Relaxed crystal structures

ZnS (Pbam), relaxed in r2SCAN:
{"group": "Pbam", "cell": {"a": 13.247, "b": 6.313, "c": 3.825}, "sites": [["Zn", "4g", 0.0908, 0.1666, 0], ["Zn", "4h", 0.1652, 0.6665, 0.5], ["S", "4g", 0.0862, 0.7918, 0], ["S", "4h", 0.1683, 0.2958, 0.5]]}

ZnS (Pbam), relaxed in r2SCAN:
{"group": "Pbam", "cell": {"a": 26.438, "b": 6.275, "c": 3.816}, "sites": [["Zn", "4g", 0.0454, 0.1667, 0], ["Zn", "4h", 0.0835, 0.6676, 0.5], ["Zn", "4h", 0.1676, 0.1659, 0.5], ["Zn", "4g", 0.2082, 0.6669, 0], ["S", "4g", 0.0432, 0.7904, 0], ["S", "4h", 0.0846, 0.295, 0.5], ["S", "4h", 0.167, 0.7929, 0.5], ["S", "4g", 0.2086, 0.2932, 0]]}
